Relaxed surfaces of WTa35N18 (P1)

Miller indices refer to the conventional cell with roughly a = 9.2 Å, b = 9.2 Å, c = 9.9 Å, alpha = 90.0°, beta = 90.0°, gamma = 120.0°. A slab's termination, or an adsorbate's site, needn't be the most stable one. Unless it was free, the lattice is the bulk crystal's, which may come from another functional.

A (10-1) slab (36 N, 70 Ta and 2 W atoms), relaxed in r2SCAN with the first 41 atoms held:
108
Lattice="9.1542 0 0 4.5667 12.6417 0 0 0 26.8601" pbc="T T F"
N 9.129 3.292 11.097
Ta 9.16 8.425 11.519
N 7.624 6.912 11.639
N 10.662 6.867 11.633
Ta 3.036 8.385 11.595
Ta 6.099 8.438 11.552
Ta 9.13 5.363 11.713
Ta 3.041 5.353 11.776
Ta 6.062 5.423 11.767
N 9.188 10.465 12.163
N 12.198 10.466 12.162
Ta 1.507 2.883 12.566
Ta 4.557 2.927 12.618
Ta 7.604 2.951 12.563
N 3.053 1.375 12.701
N 6.086 1.42 12.709
Ta 12.184 12.545 12.744
Ta 6.107 12.476 12.782
Ta 9.155 12.504 12.811
N 4.556 5.014 13.233
Ta 4.565 10.009 13.628
Ta 7.665 10.05 13.627
N 6.125 8.532 13.706
Ta 10.683 10.049 13.652
Ta 7.652 7.031 13.8
W 4.609 7.074 13.825
Ta 10.71 7.053 13.775
N 4.549 12.091 14.197
Ta 6.114 4.625 14.636
Ta 9.167 4.596 14.608
N 1.508 3.035 14.709
N 7.631 3.08 14.716
Ta 3.038 4.544 14.677
Ta 9.134 1.524 14.793
Ta 3.031 1.503 14.853
Ta 6.086 1.572 14.851
N 9.205 6.635 15.25
N 3.065 6.631 15.253
Ta 6.074 11.683 15.661
Ta 9.122 11.732 15.707
Ta 12.177 11.756 15.656
N 1.498 3.501 7.355
Ta 5.949 4.819 7.571
Ta 3.086 4.925 7.615
Ta 6.17 2.087 7.68
Ta 9.158 5.049 7.658
Ta 3.003 2.054 7.773
W 9.278 2.032 7.879
N 9.105 7.041 8.095
N 7.637 10.71 8.342
N 10.673 10.653 8.352
Ta 9.175 12.173 8.486
Ta 6.161 12.313 8.493
Ta 12.22 12.205 8.551
Ta 9.13 9.106 8.674
Ta 12.08 9.19 8.831
Ta 6.178 9.298 8.836
N 4.646 1.599 9.039
N 7.635 1.61 9.088
Ta 4.571 6.738 9.489
Ta 7.56 6.794 9.469
Ta 10.694 6.763 9.453
N 6.072 5.211 9.647
Ta 1.518 3.685 9.7
Ta 4.582 3.652 9.745
Ta 7.61 3.748 9.661
N 3.06 5.189 9.664
N 4.552 8.814 10.116
Ta 3.111 1.224 10.548
Ta 6.119 1.224 10.569
Ta 9.15 1.226 10.572
N 6.124 12.389 10.608
Ta 4.57 10.903 10.672
Ta 7.691 10.905 10.687
Ta 10.686 10.878 10.668
Ta 12.19 8.722 15.824
N 7.643 10.193 15.816
N 10.646 10.218 15.822
Ta 6.112 8.693 15.861
Ta 9.159 8.661 15.917
N 4.558 1.154 16.302
N 6.126 4.738 16.736
Ta 4.589 6.231 16.695
Ta 7.7 6.184 16.702
Ta 10.697 6.192 16.735
Ta 1.514 3.185 16.846
Ta 4.602 3.208 16.885
Ta 7.603 3.166 16.924
N 4.568 8.336 17.286
Ta 6.209 0.715 17.536
Ta 2.978 0.851 17.666
Ta 9.145 0.851 17.652
Ta 4.577 10.437 17.802
Ta 7.633 10.378 17.982
Ta 10.684 10.373 17.98
N 12.227 11.919 17.983
N 6.102 11.959 17.967
N 3.059 2.851 18.276
N 9.17 2.865 18.32
Ta 2.938 7.886 18.541
Ta 6.206 7.865 18.529
Ta 9.147 7.946 18.724
Ta 3.126 4.808 18.751
Ta 9.162 4.863 18.777
Ta 6.117 5.019 18.776
N 10.707 6.367 19.028
N 7.669 6.401 19.055
N 9.155 9.911 19.197

A (001) slab (36 N, 70 Ta and 2 W atoms), relaxed in r2SCAN with the first 58 atoms held:
108
Lattice="9.1542 0 0 -4.576 7.9299 0 0 0 34.5959" pbc="T T F"
N 4.551 2.686 12.36
N 0.036 5.289 12.369
N 3.046 5.29 12.371
N 4.549 7.893 12.369
Ta 7.6 0.887 13.549
Ta 6.109 3.546 13.547
Ta 1.501 0.845 13.604
Ta 4.549 0.92 13.603
Ta 0.003 3.506 13.551
Ta 3.032 3.533 13.625
Ta -1.49 6.173 13.607
Ta 1.531 6.18 13.63
Ta 4.573 6.155 13.631
N 6.077 0.039 14.832
N 1.501 2.609 14.828
N 7.622 2.643 14.798
N -3.015 5.287 14.83
N 3.046 0.005 14.862
Ta 1.533 4.398 16.027
Ta 4.581 4.429 16.04
Ta 3.031 7.046 16.028
Ta -0.028 1.735 16.059
Ta 3.019 1.763 16.112
Ta 6.076 1.803 16.058
Ta -1.489 4.404 16.053
Ta -3.048 7.029 16.116
Ta 0.006 7.068 16.111
N 4.543 2.691 17.298
N 0.043 5.289 17.297
N 3.058 5.289 17.292
N 4.549 7.877 17.299
Ta 1.477 0.833 18.537
Ta 4.544 0.912 18.524
Ta 7.61 0.869 18.477
Ta 0.001 3.506 18.472
Ta 6.101 3.55 18.475
W 4.602 6.124 18.533
Ta -1.509 6.171 18.515
Ta 1.549 6.176 18.547
Ta 3.035 3.547 18.564
N 6.077 0.031 19.746
N 1.495 2.611 19.745
N 7.616 2.646 19.717
N -3.036 5.302 19.743
N -1.538 7.928 19.777
Ta 4.558 4.436 20.942
Ta -0.039 1.737 20.981
Ta 3.016 1.761 21.032
Ta 6.067 1.804 20.971
Ta -1.496 4.412 20.975
Ta 1.522 4.393 20.959
Ta -3.062 7.038 21.021
Ta 3.029 7.039 20.953
Ta -0.001 7.073 21.031
N 4.542 2.688 22.207
N 0.027 5.291 22.216
N 3.036 5.292 22.218
N 4.54 7.895 22.216
N 4.534 2.684 7.746
N -0.002 5.298 7.674
Ta -0.001 3.554 8.614
Ta 7.659 0.832 8.719
Ta 4.546 0.951 8.737
Ta 6.078 3.522 8.701
Ta 1.505 6.15 8.656
Ta -1.51 6.157 8.66
Ta 1.421 0.788 8.77
Ta 3.092 3.585 8.772
W 4.506 6.295 8.92
N 6.091 0.028 9.926
N 1.505 2.616 9.905
N 7.626 2.644 9.894
N -3.03 5.292 9.929
N 3.033 0 9.952
Ta -0.029 1.722 11.124
Ta 6.065 1.81 11.124
Ta -1.463 4.428 11.1
Ta 1.522 4.385 11.097
Ta 4.587 4.428 11.112
Ta 3.032 7.045 11.1
Ta 0.008 7.065 11.148
Ta 3.021 1.768 11.175
Ta -3.037 7.035 11.19
Ta 4.55 0.945 23.434
Ta 7.595 0.884 23.411
Ta -0.004 3.503 23.41
Ta 6.104 3.557 23.392
Ta 1.472 0.835 23.457
Ta 3.016 3.537 23.469
Ta 4.575 6.149 23.5
Ta -1.487 6.154 23.457
Ta 1.524 6.19 23.479
N 6.073 0.025 24.639
N 1.492 2.617 24.642
N 7.603 2.653 24.637
N 3.057 0.003 24.659
N -3.045 5.286 24.674
Ta 3.063 1.753 25.813
Ta 6.083 1.772 25.832
Ta -0.015 7.023 25.841
Ta -0.034 1.73 25.901
Ta 4.514 4.326 25.864
Ta -1.517 4.417 25.854
Ta 1.506 4.437 25.891
Ta -3.051 7.088 25.925
Ta 3.036 7.054 25.999
N 3.063 5.237 26.83
N -4.554 7.914 26.886

A (010) slab (36 N, 70 Ta and 2 W atoms), relaxed in r2SCAN with the first 48 atoms held:
108
Lattice="9.1566 0 0 -0.0027 9.8471 0 0 0 29.9028" pbc="T T F"
N 6.082 2.464 11.835
N 6.086 7.397 11.843
N 3.054 2.498 11.87
N 9.135 4.927 11.904
N 3.051 7.426 11.869
N 9.128 9.846 11.915
Ta 4.586 3.748 12.729
Ta 1.539 3.746 12.767
Ta 7.615 3.667 12.754
Ta 7.607 8.596 12.776
Ta 1.538 8.672 12.77
Ta 4.594 8.667 12.75
Ta 3.088 1.239 13.629
Ta 0.002 1.271 13.649
Ta 6.116 1.27 13.622
Ta 0.009 6.186 13.646
Ta 3.089 6.164 13.623
Ta 6.12 6.192 13.629
N 4.637 -0.001 14.523
N 7.624 0.006 14.525
N 1.567 2.47 14.514
N 4.623 4.929 14.51
N 7.629 4.927 14.51
N 1.566 7.4 14.513
Ta 0.001 3.674 15.378
Ta 3.094 3.695 15.396
Ta 6.116 3.668 15.402
Ta 3.114 8.609 15.386
W 6.127 8.613 15.446
Ta 9.141 8.582 15.378
Ta 1.541 1.187 16.254
Ta 4.593 1.183 16.295
Ta 7.608 1.26 16.273
Ta 1.541 6.115 16.256
Ta 4.589 6.126 16.282
Ta 7.609 6.205 16.254
N 9.132 0.003 17.111
N 9.132 4.941 17.115
N 3.05 2.438 17.155
N 6.085 2.47 17.193
N 3.057 7.37 17.156
N 6.08 7.405 17.171
Ta 1.506 3.699 17.998
Ta 7.608 3.755 18.036
Ta 1.512 8.625 18.002
Ta 7.606 8.673 18.032
Ta 4.556 3.695 18.069
Ta 4.564 8.634 18.059
Ta 4.547 3.535 7.62
Ta 1.532 3.769 7.577
Ta 7.582 3.77 7.58
Ta 4.557 8.473 7.588
Ta 7.589 8.679 7.563
W 1.531 8.753 7.73
Ta 2.992 1.204 8.337
Ta 6.109 1.204 8.327
Ta 6.099 6.147 8.323
Ta 3 6.15 8.339
Ta 9.144 1.093 8.368
Ta 9.132 6.013 8.366
N 4.547 0.008 9.146
N 7.62 2.439 9.195
N 1.486 2.45 9.201
N 4.551 4.952 9.157
N 1.482 7.337 9.215
N 7.63 7.373 9.189
Ta 6.096 3.735 10.098
Ta 3.007 3.75 10.113
Ta 3.011 8.659 10.113
Ta 6.096 8.653 10.1
Ta 9.127 3.671 10.155
Ta 9.133 8.591 10.158
Ta 4.555 1.228 10.937
Ta 4.562 6.16 10.943
Ta 7.613 1.198 10.977
Ta 1.499 1.256 11.017
Ta 7.613 6.13 10.979
Ta 1.497 6.174 11.016
Ta 3.014 1.192 18.908
Ta 6.098 1.212 18.913
Ta 9.147 1.258 18.878
Ta 3.013 6.114 18.9
Ta 6.091 6.134 18.905
Ta 9.145 6.19 18.873
N 1.481 2.484 19.8
N 7.619 2.52 19.795
N 4.545 4.915 19.83
N 1.484 7.411 19.799
N 7.613 7.441 19.791
N 4.544 9.839 19.835
Ta 3.003 3.699 20.73
Ta 6.092 3.715 20.742
Ta 9.152 3.797 20.724
Ta 3.003 8.628 20.734
Ta 6.093 8.638 20.742
Ta 9.149 8.722 20.725
Ta 4.536 1.284 21.53
Ta 7.579 1.269 21.517
Ta 4.532 6.203 21.524
Ta 7.574 6.187 21.509
Ta 1.488 1.173 21.586
Ta 1.484 6.099 21.583
N 3.051 0.239 22.298
N 9.084 0.216 22.298
N 6.082 2.327 22.282
N 9.083 5.144 22.296
N 3.046 5.164 22.294
N 6.078 7.253 22.273

A (2-10) slab (54 N, 105 Ta and 3 W atoms), relaxed in r2SCAN with the first 54 atoms held:
162
Lattice="9.8471 0 0 0.0147 15.8556 0 0 0 27.1905" pbc="T T F"
Ta 3.689 3.488 12.029
Ta 8.614 3.483 12.034
N 7.393 5.247 12.032
N 2.458 5.268 12.028
N 2.467 10.596 12.035
N 7.4 10.604 12.03
Ta 1.246 12.365 12.039
Ta 6.172 12.369 12.031
N 2.456 -0.002 12.093
Ta 1.184 1.741 12.065
Ta 6.111 1.744 12.065
W 1.25 6.993 12.076
Ta 6.196 7.038 12.064
Ta 3.672 8.81 12.069
Ta 8.594 8.817 12.063
Ta 3.755 14.111 12.067
Ta 8.683 14.113 12.066
N 7.401 15.853 12.093
Ta 3.693 0.888 13.616
Ta 8.618 0.882 13.614
N 2.43 2.642 13.579
N 7.359 2.641 13.58
Ta 1.19 4.407 13.554
Ta 6.109 4.403 13.555
Ta 3.659 6.185 13.558
Ta 8.604 6.166 13.555
N 0.011 7.914 13.571
N 4.937 7.929 13.577
Ta 1.268 9.663 13.557
Ta 6.197 9.685 13.563
Ta 8.68 11.448 13.557
Ta 3.753 11.451 13.555
N 2.501 13.211 13.584
N 7.433 13.212 13.575
Ta 1.262 14.981 13.642
Ta 6.176 14.971 13.62
N 4.928 0.001 15.15
Ta 1.19 1.761 15.121
Ta 6.109 1.782 15.112
Ta 3.686 3.561 15.083
Ta 8.62 3.557 15.081
N 0.014 5.328 15.078
N 4.924 5.324 15.08
Ta 1.282 7.061 15.09
Ta 6.19 7.061 15.105
Ta 3.678 8.793 15.114
Ta 8.594 8.79 15.106
N 0.019 10.524 15.078
N 4.938 10.535 15.083
Ta 1.238 12.308 15.091
Ta 6.177 12.298 15.081
Ta 3.745 14.085 15.115
Ta 8.688 14.072 15.118
N 0.025 15.843 15.162
N 2.473 2.697 7.447
N 7.405 2.694 7.448
N 7.396 13.163 7.448
N 2.465 7.934 7.509
N 7.397 7.93 7.503
N 2.463 13.206 7.453
Ta 3.503 0.944 7.571
Ta 8.488 0.973 7.591
Ta 3.728 11.615 7.645
Ta 8.672 11.595 7.643
Ta 6.34 14.904 7.605
Ta 1.194 4.271 7.65
Ta 6.123 4.263 7.651
Ta 3.774 6.341 7.688
Ta 8.703 6.342 7.691
Ta 1.17 9.533 7.686
Ta 6.091 9.522 7.68
W 1.482 14.936 7.727
N 4.92 0.011 8.946
Ta 3.786 3.523 8.922
Ta 8.712 3.525 8.926
N 2.492 5.277 8.946
N 7.422 5.278 8.945
N 2.441 10.588 8.949
N 7.372 10.585 8.939
Ta 1.15 12.339 8.916
Ta 6.073 12.331 8.914
N 9.825 0 8.962
Ta 1.277 1.709 8.955
Ta 6.21 1.708 8.956
Ta 1.216 7.03 9.018
Ta 6.129 7.019 8.999
Ta 8.662 8.842 8.995
Ta 3.744 8.85 8.993
Ta 8.575 14.144 8.962
Ta 3.671 14.152 8.969
Ta 3.694 0.862 10.547
N 0.011 2.604 10.503
N 4.93 2.603 10.499
Ta 1.241 4.38 10.513
Ta 6.175 4.37 10.503
Ta 3.733 6.148 10.535
Ta 8.679 6.135 10.541
Ta 1.198 9.704 10.539
Ta 6.122 9.724 10.532
Ta 3.69 11.483 10.508
Ta 8.62 11.485 10.502
N 4.942 13.249 10.51
N 0.016 13.255 10.501
Ta 8.615 0.865 10.555
N 0.018 7.92 10.578
N 4.934 7.933 10.565
Ta 1.238 15 10.554
Ta 6.174 14.991 10.552
Ta 3.674 0.883 16.649
Ta 8.591 0.892 16.636
N 2.457 2.66 16.607
N 7.385 2.671 16.603
Ta 1.269 4.439 16.594
Ta 6.192 4.445 16.594
Ta 3.734 6.202 16.638
Ta 8.658 6.203 16.633
Ta 1.213 9.649 16.63
Ta 6.134 9.654 16.637
Ta 3.67 11.41 16.59
Ta 8.596 11.405 16.595
N 2.469 13.202 16.606
N 7.408 13.179 16.605
Ta 6.192 14.961 16.638
N 2.469 7.925 16.666
N 7.393 7.926 16.666
W 1.253 14.932 16.65
Ta 3.752 3.571 18.145
Ta 8.68 3.572 18.146
Ta 1.19 12.275 18.138
N 4.934 0.002 18.204
Ta 1.312 1.73 18.199
Ta 6.236 1.749 18.205
N 2.501 5.286 18.193
N 7.429 5.29 18.188
Ta 1.242 7.014 18.237
Ta 6.167 7.019 18.238
Ta 3.701 8.84 18.24
Ta 8.622 8.835 18.238
N 2.439 10.565 18.19
N 7.364 10.565 18.195
Ta 6.115 12.282 18.151
Ta 3.635 14.113 18.188
Ta 8.556 14.098 18.199
N 9.859 15.841 18.189
Ta 1.32 14.826 19.446
Ta 3.644 1.035 19.49
Ta 8.56 1.029 19.477
Ta 1.079 4.314 19.507
Ta 6.006 4.321 19.506
Ta 3.86 11.545 19.505
Ta 8.788 11.535 19.508
Ta 6.227 14.824 19.487
Ta 3.868 6.225 19.566
Ta 8.794 6.222 19.566
Ta 1.071 9.627 19.564
Ta 5.993 9.631 19.568
N 0.027 13.267 19.643
N 0.008 2.584 19.655
N 4.929 2.602 19.663
N 0.01 7.926 19.727
N 4.931 7.926 19.729
N 4.939 13.263 19.665

A (110) slab (54 N, 105 Ta and 3 W atoms), relaxed in r2SCAN with the first 54 atoms held:
162
Lattice="9.8471 0 0 0.0111 15.8575 0 0 0 27.1813" pbc="T T F"
N 0.008 10.573 12.028
N 4.917 10.573 12.032
N 0.002 0.047 12.117
N 4.919 0.043 12.1
Ta 3.657 1.78 12.085
Ta 8.579 1.779 12.076
Ta 1.253 3.495 12.09
Ta 6.182 3.512 12.075
N 0.004 5.243 12.105
N 4.923 5.253 12.098
Ta 3.683 7.013 12.097
Ta 8.608 7.014 12.104
Ta 1.184 8.794 12.063
Ta 6.103 8.792 12.067
Ta 3.743 12.358 12.071
Ta 8.671 12.358 12.068
Ta 6.164 14.133 12.102
Ta 1.25 14.157 12.104
Ta 6.181 0.89 13.618
N 4.922 2.647 13.602
N 9.843 2.633 13.612
Ta 3.664 4.409 13.622
Ta 8.579 4.401 13.621
Ta 1.178 6.171 13.629
Ta 6.105 6.173 13.626
N 2.424 7.933 13.605
N 7.353 7.933 13.606
Ta 3.68 9.694 13.56
Ta 8.614 9.691 13.563
Ta 1.234 11.461 13.569
Ta 6.16 11.457 13.561
N 2.489 13.222 13.609
N 7.421 13.215 13.603
Ta 3.733 14.985 13.617
Ta 8.676 14.981 13.63
W 1.235 0.878 13.662
Ta 8.59 1.746 15.118
Ta 3.644 1.758 15.103
Ta 1.267 3.523 15.11
Ta 6.176 3.536 15.118
Ta 3.687 7.088 15.142
Ta 8.612 7.083 15.147
Ta 1.184 8.828 15.139
Ta 6.103 8.831 15.116
N 2.455 10.574 15.099
N 7.388 10.573 15.09
Ta 3.741 12.317 15.118
Ta 8.668 12.317 15.122
Ta 1.225 14.076 15.144
Ta 6.165 14.063 15.148
N 2.455 15.832 15.133
N 2.45 5.324 15.152
N 7.38 5.324 15.153
N 7.39 15.825 15.154
N 4.914 2.648 7.46
N 9.846 2.652 7.458
N 0.008 7.994 7.536
N 4.9 7.986 7.525
N 0.011 13.166 7.522
N 4.925 13.173 7.513
Ta 1.054 0.945 7.623
Ta 5.98 0.946 7.618
Ta 3.855 4.35 7.625
Ta 8.785 4.352 7.616
Ta 1.083 6.276 7.697
Ta 5.987 6.264 7.67
Ta 3.561 9.517 7.744
Ta 8.569 9.55 7.707
Ta 1.275 11.59 7.698
Ta 6.219 11.611 7.698
Ta 3.848 14.898 7.672
Ta 8.778 14.894 7.671
Ta 8.613 1.732 8.947
Ta 6.159 3.559 8.94
N 2.415 0.012 8.997
N 7.347 0.008 8.99
Ta 3.685 1.738 8.953
Ta 1.228 3.559 8.954
N 2.488 5.288 9.006
N 7.417 5.292 8.986
Ta 3.748 6.991 9.05
Ta 8.679 7.003 9.042
W 1.321 8.821 8.998
Ta 6.227 8.829 8.97
N 0.007 10.556 9.004
N 4.918 10.573 8.962
Ta 3.616 12.323 8.966
Ta 8.54 12.327 8.978
Ta 1.178 14.148 9.036
Ta 6.103 14.147 9.028
Ta 6.116 0.921 10.545
N 2.45 2.641 10.529
N 7.382 2.646 10.516
Ta 8.648 4.369 10.549
Ta 3.673 9.681 10.541
Ta 8.596 9.678 10.544
Ta 1.264 11.453 10.531
Ta 6.172 11.469 10.538
Ta 1.198 0.914 10.571
Ta 3.724 4.363 10.553
Ta 1.256 6.138 10.596
Ta 6.185 6.129 10.585
N 2.442 7.909 10.566
N 7.374 7.901 10.574
N 2.467 13.245 10.575
N 7.392 13.248 10.576
Ta 3.669 15.015 10.579
Ta 8.592 15.016 10.582
Ta 1.176 0.846 16.641
Ta 6.099 0.853 16.647
N 4.911 2.647 16.614
N 9.845 2.646 16.61
Ta 3.733 4.447 16.649
Ta 8.66 4.447 16.648
Ta 3.694 9.712 16.633
Ta 8.611 9.708 16.632
Ta 1.23 11.429 16.649
Ta 6.158 11.442 16.629
Ta 1.245 6.225 16.677
Ta 6.165 6.208 16.678
N 4.924 7.974 16.679
N 9.851 7.975 16.682
N 4.922 13.181 16.678
N 9.849 13.172 16.682
Ta 3.678 14.943 16.676
Ta 8.601 14.942 16.683
Ta 3.717 1.74 18.179
Ta 8.645 1.74 18.182
Ta 1.185 3.563 18.18
Ta 6.109 3.56 18.186
N 2.475 5.308 18.236
N 7.408 5.304 18.236
Ta 6.204 8.873 18.22
N 4.926 10.58 18.229
N 9.834 10.555 18.22
Ta 3.642 12.291 18.221
Ta 8.571 12.281 18.234
N 2.431 15.852 18.236
N 7.358 15.855 18.24
Ta 3.77 7.06 18.251
Ta 8.708 7.062 18.253
W 1.275 8.894 18.257
Ta 1.139 14.095 18.26
Ta 6.065 14.102 18.259
Ta 1.151 1.059 19.501
Ta 6.069 1.057 19.499
Ta 3.753 4.249 19.498
Ta 8.678 4.24 19.5
Ta 1.171 6.327 19.522
Ta 6.11 6.318 19.529
Ta 3.728 14.834 19.531
Ta 8.658 14.843 19.537
Ta 3.485 9.62 19.551
Ta 8.468 9.605 19.584
Ta 1.378 11.515 19.587
Ta 6.311 11.549 19.582
N 7.376 2.648 19.68
N 2.453 2.653 19.676
N 2.455 7.885 19.721
N 7.389 7.881 19.735
N 2.446 13.259 19.727
N 7.381 13.274 19.737

A (1-20) slab (54 N, 105 Ta and 3 W atoms), relaxed in r2SCAN with the first 54 atoms held:
162
Lattice="9.8471 0 0 0.0035 15.8597 0 0 0 27.1758" pbc="T T F"
Ta 3.687 4.408 12.029
Ta 8.612 4.402 12.027
Ta 1.227 6.168 12.044
Ta 6.166 6.171 12.031
Ta 1.187 0.867 12.08
Ta 6.107 0.885 12.094
N 2.428 2.643 12.072
N 7.356 2.642 12.071
N 2.49 7.925 12.072
N 7.422 7.933 12.07
Ta 3.744 9.688 12.094
Ta 8.672 9.69 12.095
Ta 1.277 11.475 12.077
Ta 6.185 11.461 12.085
N 0.006 13.217 12.056
N 4.932 13.219 12.073
Ta 3.667 14.966 12.081
Ta 8.589 14.974 12.084
N 2.458 0.028 13.611
N 7.391 0.037 13.615
Ta 3.684 1.8 13.619
Ta 8.617 1.8 13.615
Ta 1.188 3.547 13.588
Ta 6.107 3.545 13.585
N 2.456 5.299 13.571
N 7.391 5.285 13.554
Ta 3.734 7.035 13.595
Ta 8.677 7.026 13.586
Ta 1.251 8.76 13.635
Ta 6.165 8.773 13.616
N 2.46 10.537 13.616
N 7.39 10.537 13.615
Ta 3.673 12.32 13.589
Ta 8.589 12.325 13.582
Ta 1.263 14.103 13.564
Ta 6.192 14.108 13.586
Ta 1.237 0.909 15.145
Ta 6.163 0.918 15.145
N 0.012 2.688 15.147
N 4.921 2.684 15.144
Ta 3.656 4.433 15.129
Ta 8.602 4.426 15.111
W 1.248 6.121 15.088
Ta 6.193 6.153 15.121
N 0.014 7.874 15.142
N 4.931 7.891 15.147
Ta 3.696 9.663 15.149
Ta 8.621 9.662 15.142
Ta 1.188 11.433 15.112
Ta 6.114 11.434 15.114
N 0.013 13.216 15.07
N 4.933 13.217 15.082
Ta 3.748 14.999 15.112
Ta 8.675 14.996 15.109
N 0.003 5.286 7.501
N 4.923 5.287 7.502
N 2.465 10.603 7.484
N 7.386 10.589 7.477
N 2.457 15.834 7.492
N 7.386 15.836 7.479
Ta 8.851 7.003 7.646
Ta 3.724 12.196 7.65
Ta 8.649 12.182 7.631
Ta 6.12 14.247 7.64
Ta 3.713 1.585 7.692
Ta 8.642 1.58 7.689
Ta 0.996 3.564 7.65
Ta 5.922 3.569 7.651
Ta 3.924 7.006 7.651
Ta 1.212 8.988 7.688
Ta 6.131 8.986 7.687
Ta 1.192 14.248 7.658
N 7.387 13.215 8.928
Ta 1.188 0.858 9.025
Ta 6.111 0.858 9.011
N 2.429 2.619 8.962
N 7.354 2.618 8.959
Ta 3.632 4.385 8.961
Ta 8.558 4.38 8.959
Ta 1.291 6.191 8.96
Ta 6.215 6.192 8.959
N 2.492 7.955 8.962
N 7.418 7.955 8.957
Ta 3.734 9.716 9.013
Ta 8.662 9.714 9.011
Ta 1.159 11.506 8.975
Ta 6.086 11.5 8.975
N 2.457 13.225 8.954
Ta 3.759 14.942 8.983
Ta 8.689 14.931 8.982
Ta 1.173 3.508 10.51
Ta 6.098 3.508 10.51
N 0.004 5.288 10.501
N 4.925 5.288 10.504
Ta 3.752 7.067 10.511
Ta 8.675 7.066 10.504
Ta 8.586 12.366 10.533
W 1.26 14.027 10.503
Ta 6.205 14.074 10.546
Ta 3.669 1.74 10.572
Ta 8.591 1.734 10.568
Ta 1.261 8.845 10.575
Ta 6.184 8.843 10.57
N 0.01 10.618 10.563
N 4.926 10.614 10.562
Ta 3.645 12.37 10.554
N 0.014 15.8 10.557
N 4.924 15.822 10.566
N 2.492 0.003 16.633
N 7.415 0.012 16.624
N 0.003 5.287 16.615
N 4.934 5.288 16.634
Ta 1.203 8.785 16.645
N 2.427 10.561 16.633
N 7.363 10.568 16.636
Ta 3.684 12.319 16.601
Ta 8.603 12.324 16.606
Ta 1.261 14.104 16.6
Ta 6.179 14.109 16.597
Ta 3.73 1.769 16.663
Ta 8.66 1.769 16.665
Ta 1.287 3.549 16.664
Ta 6.196 3.533 16.673
Ta 3.653 7.028 16.664
Ta 8.577 7.038 16.672
Ta 6.125 8.806 16.664
Ta 1.262 0.892 18.244
Ta 6.185 0.894 18.241
N 2.492 2.628 18.237
N 7.419 2.623 18.248
Ta 3.689 4.382 18.208
Ta 8.601 4.382 18.206
Ta 1.25 6.173 18.172
Ta 6.178 6.182 18.205
N 2.429 7.936 18.235
N 7.36 7.949 18.246
Ta 3.669 9.672 18.228
Ta 8.598 9.681 18.233
Ta 1.225 11.486 18.211
Ta 6.133 11.488 18.203
N 2.493 13.215 18.159
N 7.391 13.209 18.174
Ta 3.722 14.949 18.199
Ta 8.626 14.947 18.193
W 1.013 14.11 19.383
Ta 1.058 3.567 19.524
Ta 5.987 3.572 19.539
Ta 3.882 7.001 19.522
Ta 8.809 7.002 19.523
Ta 3.805 12.274 19.529
Ta 8.787 12.303 19.537
Ta 5.996 14.138 19.512
Ta 8.793 1.64 19.572
Ta 3.862 1.66 19.574
N 0.014 5.287 19.647
Ta 1.061 8.906 19.563
Ta 5.98 8.914 19.573
N 4.933 5.287 19.668
N 4.907 10.6 19.697
N 9.838 10.603 19.701
N 0.022 15.8 19.699
N 4.929 15.834 19.704
